Relaxed structures from a DFT study of an O vacancy near the interface of amorphous HfO2 on amorphous In3GaZn2O8

They can include metastable forms and reference structures, such as a clean host or a free molecule. Learned potentials proposed many of the starting structures, and made any amorphous part.

A reaction's end (Ga10H2Hf40In30O159Zn20), relaxed in r2SCAN:
261
Lattice="11 0 0 0 11 0 0 0 26.6804" pbc="T T T"
O 7.923 1.136 0.07
In 1.791 9.197 0.249
O 4.396 5.594 0.396
O 4.157 0.21 0.572
Ga 0.902 4.101 0.731
O 3.58 8.264 0.689
O 10.494 5.469 0.919
In 9.689 1.869 0.977
Zn 4.885 1.931 1.063
O 0.384 7.808 1.155
O 6.86 9.853 1.247
O 7.076 5.447 1.391
Zn 6.918 7.599 1.588
In 9.871 9.384 1.823
O 0.904 10.266 1.858
O 0.569 2.685 1.958
O 1.96 5.096 1.955
In 4.813 9.698 1.993
Zn 7.242 0.552 2.055
In 3.717 6.554 2.092
Zn 5.915 4.248 2.309
O 8.754 7.597 2.287
O 9.233 0.304 2.443
In 1.83 1.043 2.42
O 6.33 2.375 2.418
In 8.88 5.3 2.385
Ga 0.752 6.462 2.429
O 3.528 2.273 2.524
O 9.098 3.203 2.783
O 5.333 7.745 2.827
O 3.165 10.485 3.22
O 2.152 7.353 3.267
Zn 3.037 3.938 3.364
O 4.64 5.094 3.459
O 5.847 10.878 3.55
O 10.559 5.842 3.68
Zn 4.367 1.038 3.907
Zn 7.636 2.44 3.926
In 1.659 9.217 3.884
In 10.949 3.545 4.016
O 10.473 9.18 3.963
O 0.678 1.363 4.285
O 7.885 5.655 4.264
In 9.947 0.171 4.538
In 9.163 7.486 4.526
In 5.745 6.628 4.7
O 1.846 3.985 4.849
O 8.034 0.753 4.947
O 7.217 8.14 4.985
In 6.623 10.023 5.325
O 3.499 1.453 5.526
O 7.02 3.113 5.656
O 9.77 3.691 5.691
O 3.843 6.925 5.776
Ga 8.058 4.676 5.858
O 1.888 9.174 5.939
In 1.54 1.329 6.27
In 2.603 5.288 6.299
O 6.274 5.493 6.363
O 4.744 9.759 6.38
O 10.714 0.106 6.529
O 9.853 7.967 6.463
Ga 3.432 8.46 6.693
Ga 4.241 0.465 6.919
Zn 5.468 3.602 6.872
In 7.632 1.487 6.964
Zn 0.254 9.192 6.975
O 7.484 10.413 7.203
O 5.569 1.598 7.43
O 3.793 4.206 7.548
O 8.752 5.359 7.471
O 0.98 5.606 7.494
In 10.533 4.049 7.704
O 2.699 0.386 7.886
Ga 9.107 7.125 7.88
O 0.843 2.361 7.956
O 9.079 2.351 8.109
Zn 6.459 6.039 8.164
O 3.014 8.102 8.49
In 10.318 0.606 8.581
O 7.522 7.623 8.723
O 6.351 4.049 8.797
O 0.509 9.764 8.866
Zn 1.384 6.726 9.033
In 7.025 9.731 9.092
O 10.35 7.068 9.252
Zn 5.424 1.343 9.448
Zn 2.091 2.069 9.415
In 2.616 9.953 9.497
In 4.354 4.452 9.591
O 4.926 10.42 9.588
O 7.288 1.187 9.724
O 9.068 10.059 9.733
In 8.024 3.366 9.783
O 10.04 4.278 9.816
O 5.35 6.389 9.769
O 3.984 2.452 9.915
O 2.681 5.669 10.205
Ga 10.497 8.811 10.273
O 10.448 1.25 10.529
In 3.778 7.375 10.675
O 1.262 7.934 10.736
O 2.285 0.536 10.763
Ga 9.786 5.947 10.779
In 6.998 7.092 11.04
O 6.577 9.105 11.126
O 1.649 3.035 11.194
O 7.993 5.287 11.165
In 8.559 0.59 11.267
O 9.148 7.694 11.34
In 10.614 3.08 11.649
O 3.478 9.175 11.574
Ga 5.104 10.155 11.572
O 8.501 2.716 11.787
Zn 0.755 0.404 11.886
In 3.559 1.964 11.97
O 4.051 4.103 12.085
In 2.046 4.87 12.089
O 10.819 9.704 12.079
O 5.42 0.909 12.226
O 10.869 5.288 12.172
O 5.256 6.826 12.461
In 1.363 8.348 12.796
Zn 8.089 4.268 12.912
O 8.039 10.678 13.013
In 9.131 8.808 13.128
O 10.794 1.518 13.172
Ga 4.989 5.163 13.224
O 2.292 6.505 13.421
O 2.591 1.009 13.576
O 6.407 4.147 13.743
O 5.181 9.866 13.654
O 1.204 3.909 13.935
O 10.685 7.574 13.934
Zn 5.817 8.041 13.94
O 7.674 7.654 13.99
Hf 6.368 0.407 14.21
O 9.262 4.64 14.394
Hf 0.065 5.652 14.386
Zn 3.375 10.39 14.359
Zn 9.784 0.722 14.705
Hf 1.179 2.051 14.709
O 2.257 8.781 14.702
O 4.345 5.308 14.983
O 5.215 1.927 15.052
O 8.094 0.353 15.391
Hf 3.129 6.96 15.373
O 0.489 10.95 15.375
Zn 8.304 6.713 15.508
O 10.413 2.414 15.692
Hf 5.855 3.879 15.72
O 4.897 7.98 15.652
O 1.517 5.853 15.927
O 2.466 2.426 16.235
O 5.854 10.764 16.169
O 7.527 2.763 16.322
O 7.019 5.407 16.347
O 10.022 5.969 16.269
O 3.109 10.761 16.302
Hf 9.259 3.899 16.401
Hf 1.366 9.733 16.642
Hf 4.376 1.222 16.847
O 7.661 7.921 17.016
Hf 5.83 8.923 17.179
Hf 7.819 0.884 17.314
O 4.766 3.362 17.322
O 2.538 7.831 17.304
O 10.823 8.283 17.365
O 0.1 4.067 17.619
Hf 0.639 6.411 17.69
O 9.519 10.642 17.662
Hf 1.974 3.281 17.944
O 8.6 4.588 18.224
O 6.001 1.25 18.328
O 9.204 1.995 18.344
Hf 7.074 5.998 18.324
Hf 9.057 8.767 18.326
O 5.314 7.363 18.381
O 4.514 9.883 18.518
O 7.257 9.992 18.501
O 1.309 10.629 18.465
O 3.378 1.869 18.66
O 2.19 5.148 18.71
O 0.867 2.071 19.144
Hf 10.487 0.493 19.267
O 5.955 4.832 19.346
Hf 3.583 8.119 19.28
Hf 5.308 2.975 19.442
Hf 10.002 3.612 19.446
O 10.662 5.831 19.499
O 8.345 7.139 19.476
O 1.459 7.664 19.692
Hf 2.554 0.578 20.031
O 10.032 9.421 20.011
Hf 5.983 10.659 20.056
O 6.833 2.463 20.602
Hf 1.538 5.74 20.618
O 3.617 6.585 20.617
O 4.559 0.971 20.695
O 2.772 9.611 20.698
O 9.822 1.882 20.804
O 8.719 4.405 20.787
O 5.19 9.003 20.89
O 0.697 0.108 20.984
O 0.519 3.967 20.982
O 4.244 3.622 21.071
Hf 9.326 6.269 21.115
Hf 0.749 9.015 21.194
O 7.446 10.61 21.382
O 2.341 1.85 21.64
O 0.144 6.911 21.888
Hf 0.4 2.126 22.014
Hf 4.431 5.42 22.087
O 8.128 7.563 22.102
Hf 7.529 3.399 22.178
O 6.443 5.139 22.276
O 2.317 5.541 22.495
Hf 4.024 9.011 22.544
Hf 4.168 2.082 22.588
Hf 8.337 9.497 22.681
O 2.064 8.465 22.811
O 10.364 9.366 22.819
O 8.9 5.292 23.05
O 4.185 10.952 23.06
O 6.124 2.156 23.217
O 4.96 7.213 23.158
O 0.453 0.766 23.627
O 4.111 4.016 23.569
Hf 7.209 6.495 23.691
O 8.723 2.544 23.752
O 0.346 3.278 23.755
Hf 1.442 6.774 23.784
O 7.222 8.57 24.163
H 7.151 4.02 24.397
O 8.704 10.63 24.399
O 3.183 1.832 24.512
Hf 9.658 4.195 24.601
O 4.027 9.05 24.744
Hf 10.687 10.252 24.71
O 0.021 5.816 24.871
O 5.75 5.71 25.014
O 2.911 6.211 25.034
Hf 7.093 2.071 25.059
Hf 3.975 0.033 25.15
O 6.064 0.212 25.218
Hf 1.119 1.933 25.18
O 0.563 8.33 25.222
Hf 3.949 4.282 25.527
O 8.503 6.163 25.454
O 1.948 10.744 25.545
Hf 4.606 7.321 25.627
Hf 7.362 9.771 25.898
H 8.25 3.558 26.134
O 10.782 0.694 26.213
O 5.481 2.992 26.161
O 10.657 3.23 26.21
Zn 7.054 4.87 26.234
Hf 10.177 7.056 26.239
O 2.248 3.455 26.283
O 6.297 8.017 26.444
O 9.319 9.026 26.422

A reaction's end (Ga10H2Hf40In30O159Zn20), relaxed in r2SCAN:
261
Lattice="11 0 0 0 11 0 0 0 26.6804" pbc="T T T"
H 7.515 3.229 0.014
In 1.669 9.183 0.228
O 4.281 5.571 0.276
O 4.835 0.043 0.521
O 3.438 8.172 0.652
Ga 0.754 3.987 0.776
In 9.552 1.695 0.89
O 10.492 5.321 0.938
O 0.416 7.652 1.036
Zn 5.037 1.906 1.109
O 0.68 2.152 1.093
O 7.422 9.614 1.429
O 8.842 7.289 1.514
O 6.888 5.314 1.626
Zn 6.897 7.461 1.585
In 9.627 9.333 1.793
In 4.733 9.481 1.937
O 0.697 10.103 1.885
O 1.81 4.78 2.137
In 3.672 6.386 2.074
In 1.766 0.901 2.306
In 8.843 5.235 2.342
Zn 7.205 0.32 2.368
Ga 0.71 6.351 2.362
O 9.209 0.347 2.456
O 3.535 2.123 2.465
O 6.5 2.245 2.461
O 9.309 3.178 2.726
Zn 5.958 4.042 2.779
O 5.302 7.599 2.771
O 3.078 10.336 3.039
O 2.12 7.208 3.221
Zn 3.02 3.696 3.497
O 5.769 10.625 3.528
O 4.527 4.995 3.561
O 10.505 5.883 3.691
Zn 4.289 0.814 3.827
In 1.535 9.084 3.8
Zn 7.879 2.408 3.941
O 10.268 9.043 3.886
O 0.648 1.498 4.112
In 10.956 3.671 4.134
O 7.88 5.614 4.249
In 10.018 0.133 4.505
In 5.72 6.6 4.708
In 9.221 7.378 4.741
O 8.05 0.672 4.923
O 7.244 8.086 4.874
O 1.867 3.807 5.061
O 3.532 1.423 5.431
In 6.649 9.944 5.37
O 7.03 3.093 5.603
O 9.729 3.715 5.753
O 3.865 6.919 5.794
Ga 8.024 4.674 5.891
O 1.864 9.082 5.857
In 1.568 1.571 6.174
In 2.634 5.297 6.351
O 6.269 5.472 6.383
O 4.736 9.761 6.382
O 10.818 0.204 6.478
O 9.852 8.086 6.587
Ga 3.416 8.467 6.668
Ga 4.235 0.486 6.869
In 7.645 1.471 6.927
Zn 5.475 3.586 6.889
Zn 0.32 9.288 6.984
O 7.49 10.402 7.228
O 5.577 1.598 7.421
O 8.752 5.441 7.466
O 0.97 5.653 7.487
O 3.798 4.181 7.591
In 10.519 4.102 7.747
O 2.7 0.482 7.849
O 0.841 2.425 7.977
Ga 9.102 7.188 7.962
O 9.054 2.364 8.12
Zn 6.473 6.051 8.187
O 3.005 8.146 8.489
In 10.374 0.669 8.553
O 6.36 4.069 8.812
O 7.5 7.652 8.776
O 0.54 9.819 8.886
Zn 1.373 6.756 9.034
In 7.04 9.774 9.135
O 10.358 7.085 9.305
Zn 5.413 1.349 9.423
Zn 2.128 2.119 9.401
In 2.65 10.04 9.449
In 4.37 4.477 9.62
O 4.897 10.433 9.625
O 9.098 10.076 9.748
O 7.269 1.168 9.753
In 8.013 3.357 9.8
O 10.019 4.307 9.842
O 5.343 6.416 9.79
O 4.008 2.476 9.949
O 2.68 5.693 10.204
Ga 10.524 8.845 10.29
O 10.457 1.28 10.525
In 3.748 7.441 10.614
O 2.307 0.574 10.777
Ga 9.773 5.978 10.818
O 1.268 7.944 10.757
In 6.985 7.128 11.067
O 1.661 3.063 11.213
O 7.982 5.316 11.194
O 6.58 9.149 11.161
In 8.58 0.595 11.266
O 9.142 7.724 11.368
In 10.623 3.104 11.637
O 3.464 9.19 11.631
Ga 5.088 10.172 11.599
O 8.51 2.726 11.804
Zn 0.757 0.427 11.857
In 3.568 1.985 11.99
O 4.056 4.13 12.108
In 2.056 4.909 12.085
O 10.836 9.733 12.101
O 10.876 5.31 12.194
O 5.423 0.923 12.272
O 5.266 6.864 12.495
In 1.401 8.393 12.803
Zn 8.104 4.288 12.914
O 8.061 10.713 13.033
In 9.146 8.835 13.142
O 10.821 1.54 13.177
Ga 5.008 5.196 13.223
O 2.285 6.528 13.453
O 2.632 1.04 13.634
O 5.187 9.88 13.689
O 6.423 4.178 13.758
O 1.224 3.944 13.955
O 10.707 7.609 13.95
O 7.681 7.698 14.014
Zn 5.818 8.057 13.986
Hf 6.381 0.413 14.206
O 9.266 4.69 14.403
Hf 0.085 5.688 14.383
Zn 3.389 10.402 14.406
Zn 9.796 0.749 14.693
Hf 1.185 2.086 14.7
O 2.256 8.811 14.746
O 4.369 5.333 14.995
O 5.237 1.964 15.06
O 0.518 0.006 15.407
O 8.118 0.354 15.402
Hf 3.145 6.973 15.372
Zn 8.317 6.733 15.499
O 10.407 2.443 15.704
Hf 5.868 3.91 15.714
O 4.891 8.015 15.703
O 1.533 5.866 15.945
O 5.848 10.78 16.181
O 2.477 2.424 16.252
O 7.54 2.785 16.33
O 10.031 5.996 16.285
Hf 9.259 3.936 16.395
O 7.061 5.412 16.358
O 3.156 10.734 16.392
Hf 1.352 9.764 16.659
Hf 4.373 1.268 16.808
O 7.655 7.946 17.008
Hf 5.854 8.961 17.239
Hf 7.847 0.908 17.3
O 4.761 3.426 17.342
O 2.547 7.822 17.318
O 10.852 8.289 17.32
O 0.095 4.085 17.63
Hf 0.621 6.401 17.685
O 9.588 10.684 17.66
Hf 1.941 3.262 17.956
O 8.63 4.595 18.239
O 5.972 1.287 18.28
Hf 7.093 5.995 18.329
Hf 9.084 8.802 18.264
O 9.161 1.984 18.445
O 5.325 7.3 18.367
O 7.295 10.062 18.457
O 1.377 10.585 18.528
O 3.374 1.88 18.677
O 2.2 5.132 18.721
O 4.659 9.78 18.767
O 0.81 2.043 19.116
Hf 3.531 8.047 19.166
Hf 10.437 0.479 19.365
Hf 5.237 2.989 19.398
O 6.101 4.759 19.445
O 8.366 7.17 19.419
Hf 10.031 3.616 19.468
O 10.671 5.826 19.523
O 1.47 7.655 19.703
O 10.145 9.348 19.906
Hf 2.622 0.513 20.031
Hf 6.239 10.981 20.111
O 6.803 2.213 20.495
Hf 1.541 5.723 20.622
O 3.701 6.6 20.57
O 4.561 1.001 20.735
O 2.975 9.541 20.729
O 8.718 4.44 20.803
O 9.862 1.928 20.889
O 0.758 0.073 21.025
O 0.558 3.954 20.998
O 8.03 10.791 20.956
O 4.323 3.677 21.096
Hf 9.312 6.345 21.11
Hf 0.737 8.987 21.18
O 2.367 1.9 21.562
O 5.852 9.621 21.688
O 0.15 6.949 21.877
Hf 7.415 3.402 21.96
O 7.928 7.553 21.985
Hf 0.467 2.074 22.058
Hf 4.434 5.519 22.129
O 6.45 5.107 22.422
Hf 7.943 9.5 22.446
O 2.33 5.642 22.483
Hf 4.097 2.152 22.625
Hf 4.029 9.197 22.616
O 10.069 9.321 22.665
O 1.998 8.594 22.82
O 9.021 5.516 23.027
O 6.102 2.144 23.141
O 3.912 0.115 23.169
O 4.795 7.322 23.198
O 4.073 4.064 23.54
O 0.56 0.655 23.715
O 8.485 2.928 23.68
O 0.393 3.205 23.746
Hf 7.351 6.502 23.788
Hf 1.41 6.904 23.774
O 8.475 10.885 24.049
O 7.314 8.491 24.281
Hf 9.88 4.316 24.46
Hf 10.425 10.151 24.511
Hf 7.358 1.452 24.637
O 3.193 1.998 24.676
O 3.829 9.153 24.785
O 0.044 5.934 24.908
O 6.025 10.962 24.875
O 5.825 5.824 24.988
O 2.841 6.237 24.987
O 0.548 8.486 25.16
Hf 3.978 0.135 25.267
Hf 0.996 1.802 25.412
Hf 3.684 4.152 25.46
O 8.502 5.886 25.485
Hf 4.479 7.332 25.517
O 10.538 0.467 26.048
O 1.863 3.681 26.047
Hf 7.236 9.705 26.039
O 10.167 3.126 26.064
O 9.229 9.029 26.112
O 2.161 0.139 26.21
O 5.27 3.096 26.254
Hf 10.009 7.064 26.32
O 7.776 0.967 26.548
H 8.04 3.723 26.474
Zn 6.238 4.878 26.601
O 6.007 8.194 26.601

A reaction's end (Ga10Hf40In30O159Zn20), relaxed in r2SCAN:
259
Lattice="11 0 0 0 11 0 0 0 26.6804" pbc="T T T"
O 7.885 1.054 0.019
In 1.756 9.229 0.266
O 4.361 5.605 0.365
O 5.049 10.953 0.488
Ga 0.891 4.095 0.724
O 3.494 8.194 0.716
O 10.551 5.406 0.916
In 9.638 1.866 0.974
Zn 5.086 1.818 1.071
O 0.438 7.781 1.141
O 7.079 5.25 1.295
Zn 6.921 7.3 1.351
O 7.413 9.682 1.456
O 8.868 7.342 1.581
In 9.597 9.401 1.8
In 1.885 0.942 1.949
O 0.599 2.613 1.881
In 4.918 9.461 1.94
O 0.7 10.209 1.889
O 1.959 5.031 2.004
In 3.666 6.472 2.112
Zn 7.229 0.438 2.262
Zn 5.942 4.16 2.341
In 8.905 5.257 2.331
O 3.583 2.143 2.374
Ga 0.749 6.44 2.414
O 9.239 0.417 2.479
O 6.419 2.298 2.476
O 5.424 7.557 2.728
O 9.156 3.197 2.78
O 3.143 10.38 2.888
Zn 3.068 3.766 3.307
O 2.131 7.326 3.303
O 4.638 4.99 3.45
O 5.796 10.704 3.523
O 10.517 5.915 3.673
In 1.543 9.242 3.687
Zn 4.233 0.822 3.803
O 10.263 9.095 3.885
Zn 7.722 2.447 3.957
In 0.01 3.396 3.983
O 7.893 5.62 4.22
O 0.692 1.29 4.25
In 9.948 0.138 4.512
In 5.785 6.568 4.65
In 9.243 7.379 4.666
O 1.881 3.931 4.79
O 8.004 0.701 4.938
O 7.287 8.098 4.875
In 6.645 9.95 5.314
O 3.496 1.341 5.453
O 9.806 3.671 5.642
O 7.056 3.105 5.677
O 3.852 6.914 5.667
O 1.852 9.297 5.744
Ga 8.098 4.657 5.849
In 1.54 1.189 6.218
In 2.614 5.274 6.21
O 4.745 9.719 6.316
O 6.326 5.517 6.362
O 10.667 0.055 6.513
O 9.902 7.949 6.549
Ga 3.36 8.472 6.513
Ga 4.256 0.424 6.878
Zn 5.502 3.606 6.866
In 7.627 1.438 6.957
Zn 0.326 9.185 6.967
O 7.46 10.364 7.202
O 5.56 1.584 7.404
O 8.822 5.329 7.445
O 3.824 4.243 7.498
O 1.018 5.547 7.462
In 10.579 3.994 7.667
O 2.732 0.321 7.88
O 0.855 2.274 7.919
Ga 9.146 7.069 7.937
O 9.078 2.335 8.083
Zn 6.366 6.075 8.171
O 2.846 8.106 8.255
In 10.319 0.59 8.56
O 7.537 7.569 8.748
O 6.333 4.092 8.8
O 0.5 9.771 8.853
Zn 1.471 6.737 8.963
In 7.026 9.691 9.094
O 10.416 7.033 9.282
Zn 5.407 1.32 9.412
Zn 2.132 1.954 9.353
In 2.642 9.816 9.504
In 4.309 4.473 9.552
O 4.964 10.387 9.591
O 7.278 1.202 9.7
In 8.015 3.365 9.749
O 9.056 10.038 9.729
O 10.045 4.253 9.797
O 5.271 6.442 9.818
O 3.984 2.455 9.889
O 2.644 5.656 10.233
Ga 10.516 8.808 10.253
O 10.432 1.212 10.518
O 2.311 0.466 10.734
O 1.342 8.025 10.706
Ga 9.802 5.92 10.777
In 7.007 7.075 11.001
In 3.752 7.213 11.089
In 8.528 0.572 11.248
O 1.65 2.973 11.193
O 8.004 5.271 11.164
O 6.646 9.107 11.171
O 9.167 7.673 11.331
In 10.602 3.044 11.591
O 3.543 9.168 11.602
Ga 5.146 10.141 11.564
O 8.49 2.702 11.764
Zn 0.764 0.4 11.852
In 3.557 1.932 11.936
O 4.049 4.086 12.097
In 2.026 4.802 12.113
O 10.809 9.704 12.075
O 5.429 0.9 12.233
O 10.866 5.254 12.181
O 5.382 6.777 12.536
In 1.348 8.361 12.788
Zn 8.053 4.227 12.899
O 8.076 10.717 13.049
In 9.13 8.809 13.101
O 10.809 1.524 13.159
O 2.571 6.6 13.209
Ga 4.982 5.116 13.263
O 2.597 1.011 13.577
O 5.204 9.867 13.685
O 6.399 4.108 13.792
O 10.709 7.522 13.881
O 1.215 3.94 13.967
Zn 5.861 8.056 13.985
O 7.716 7.71 14.064
Hf 6.356 0.431 14.225
Zn 3.376 10.385 14.345
O 9.196 4.612 14.414
Hf 10.973 5.607 14.386
Zn 9.758 0.734 14.672
Hf 1.168 2.044 14.704
O 2.236 8.784 14.688
O 4.316 5.306 15.004
O 5.193 1.941 15.088
O 8.069 0.432 15.412
Hf 3.131 6.994 15.352
O 0.464 10.957 15.38
Zn 8.28 6.73 15.566
O 10.409 2.436 15.683
O 4.889 7.987 15.673
Hf 5.819 3.903 15.767
O 1.477 5.928 15.852
O 2.439 2.415 16.245
O 5.841 10.78 16.191
O 9.989 5.969 16.269
O 3.096 10.751 16.296
O 7.484 2.806 16.384
Hf 9.24 3.89 16.435
O 6.957 5.453 16.381
Hf 1.348 9.752 16.66
Hf 4.338 1.229 16.855
O 7.63 7.953 17.048
Hf 5.801 8.948 17.206
Hf 7.78 0.922 17.337
O 4.684 3.401 17.349
O 2.506 7.843 17.301
O 10.793 8.304 17.372
O 0.104 4.113 17.618
Hf 0.633 6.435 17.676
O 9.478 10.692 17.676
Hf 1.978 3.318 17.943
O 8.599 4.648 18.235
O 5.943 1.279 18.335
O 9.201 2.065 18.328
Hf 9.033 8.814 18.337
Hf 7.055 6.032 18.352
O 5.291 7.395 18.422
O 4.472 9.909 18.536
O 7.218 10.028 18.524
O 1.272 10.675 18.471
O 3.345 1.89 18.677
O 2.168 5.193 18.722
O 0.851 2.125 19.146
Hf 10.457 0.558 19.267
Hf 3.567 8.146 19.339
O 5.95 4.84 19.355
Hf 5.243 3.007 19.453
Hf 10.011 3.685 19.462
O 10.648 5.882 19.514
O 8.318 7.201 19.499
O 1.45 7.719 19.726
O 10.006 9.482 20.003
Hf 2.505 0.627 20.052
Hf 5.909 10.692 20.055
O 6.815 2.475 20.549
Hf 1.502 5.793 20.648
O 4.517 1.026 20.72
O 3.599 6.607 20.666
O 2.719 9.673 20.725
O 9.801 1.954 20.808
O 8.701 4.506 20.775
O 5.108 9.036 20.927
O 0.645 0.168 21.007
O 0.501 4 21.018
O 4.239 3.69 21.119
Hf 9.268 6.37 21.153
Hf 0.689 9.066 21.211
O 7.354 10.676 21.387
O 2.308 1.911 21.651
O 0.083 6.994 21.891
Hf 0.373 2.147 22.057
Hf 7.481 3.483 22.068
O 8.021 7.635 22.123
Hf 4.375 5.471 22.189
O 6.392 5.188 22.38
O 2.248 5.639 22.539
Hf 4.121 2.124 22.625
Hf 3.928 9.094 22.59
Hf 8.184 9.565 22.718
O 1.973 8.559 22.827
O 10.203 9.429 22.817
O 8.835 5.368 23.094
O 4.18 10.997 23.098
O 6.096 2.373 23.241
O 4.846 7.318 23.293
O 8.653 2.71 23.639
O 4.005 4.051 23.614
O 0.565 0.704 23.718
O 0.343 3.265 23.779
Hf 7.214 6.587 23.804
Hf 1.386 6.874 23.851
O 7.222 8.635 24.286
O 8.558 10.886 24.342
O 3.14 1.796 24.488
Hf 9.713 4.285 24.589
Hf 10.46 10.289 24.715
O 6.097 0.182 24.917
Hf 7.211 1.897 24.914
O 10.962 5.931 24.917
O 3.779 9.155 24.861
O 5.794 5.705 25.053
O 2.827 6.295 25.068
Hf 4.088 0.098 25.24
Hf 1.141 1.927 25.246
O 0.578 8.523 25.256
O 8.449 6.295 25.48
Hf 4.012 4.22 25.591
Hf 4.511 7.317 25.608
O 5.385 2.788 26.071
Zn 7.282 4.538 26.144
Hf 7.272 9.9 26.055
O 10.828 0.624 26.212
O 10.567 3.182 26.193
O 2.217 3.513 26.244
O 9.294 9.16 26.247
Hf 10.075 7.15 26.369
O 2.37 0.296 26.491
O 6.058 8.264 26.564
